Relaxed point defects in Sm2Ir2O7 (Fd-3m)

Each is one defect in a periodic cell, named by the atoms that it adds and removes. Nearby atoms may have rearranged, and its site needn't be the most stable one. Unless it was free, the lattice is the bulk crystal's, which may come from another functional.

One O vacancy (Ir16O55Sm16, net moment 14.6 μB), relaxed in r2SCAN:
87
Lattice="0 10.3015 0 -10.3015 0 0 0 0 10.3015" pbc="T T T"
Sm -2.583 2.572 0.003
Ir -5.162 5.126 0.016
Sm -7.722 7.744 0.012
Ir -7.693 2.431 0.144
O -6.394 3.756 0.943
O -1.289 8.998 0.852
O -3.911 1.288 1.288
O -0.896 1.288 1.288
O -9.015 3.39 1.303
O -3.836 4.302 1.285
O -9.01 6.438 1.288
O -6.028 6.438 1.288
O -1.706 6.438 1.288
O -3.836 8.575 1.291
O -9.015 9.486 1.272
O -6.394 9.121 1.632
O -1.289 3.878 1.724
Ir -7.693 0.144 2.431
Sm -2.583 0.003 2.572
Sm -5.07 2.638 2.638
Ir -0.021 2.582 2.582
Sm -7.722 5.133 2.564
Ir -2.572 5.175 2.577
Sm -10.273 7.738 2.589
Ir -5.162 7.751 2.559
O -9.015 1.303 3.39
O -3.893 6.447 3.434
O -6.394 0.943 3.756
O -6.456 6.89 3.845
O -1.289 1.724 3.878
O -9.449 3.864 3.864
O -6.441 3.886 3.886
O -3.441 3.887 3.887
O -1.291 6.032 3.871
O -8.564 9.02 3.857
O -4.288 9.027 3.85
O -1.287 9.022 3.854
O -3.836 1.285 4.302
O -9.008 6.43 4.278
Ir -5.162 0.016 5.126
Sm -7.722 2.564 5.133
Ir -7.732 7.743 5.134
Sm -2.581 7.735 5.141
Sm -10.273 10.288 5.139
Ir -2.572 2.577 5.175
Sm -5.168 5.169 5.169
Ir -0.002 5.153 5.153
O -1.291 3.871 6.032
O -6.456 9.031 5.986
O -9.01 1.288 6.438
O -6.028 1.288 6.438
O -1.706 1.288 6.438
O -3.893 3.434 6.447
O -9.008 4.278 6.43
O -6.891 6.438 6.438
O -3.852 6.438 6.438
O -0.855 6.438 6.438
O -9.008 8.599 6.447
O -3.893 9.443 6.43
O -1.291 9.006 6.845
O -6.456 3.845 6.89
Sm -7.722 0.012 7.744
Sm -10.273 2.589 7.738
Ir -7.732 5.134 7.743
Sm -2.581 5.141 7.735
Sm -5.168 7.707 7.707
Ir -0.002 7.724 7.724
Ir -2.572 10.3 7.702
Ir -5.162 2.559 7.751
O -3.836 1.291 8.575
O -9.008 6.447 8.599
O -1.289 0.852 8.998
O -8.564 3.857 9.02
O -4.288 3.85 9.027
O -1.287 3.854 9.022
O -6.456 5.986 9.031
O -1.291 6.845 9.006
O -9.449 9.013 9.013
O -6.441 8.991 8.991
O -3.441 8.99 8.99
O -6.394 1.632 9.121
O -3.893 6.43 9.443
O -9.015 1.272 9.486
Sm -5.07 10.239 10.239
Sm -10.273 5.139 10.288
Ir -2.572 7.702 10.3
Ir -0.021 10.295 10.295
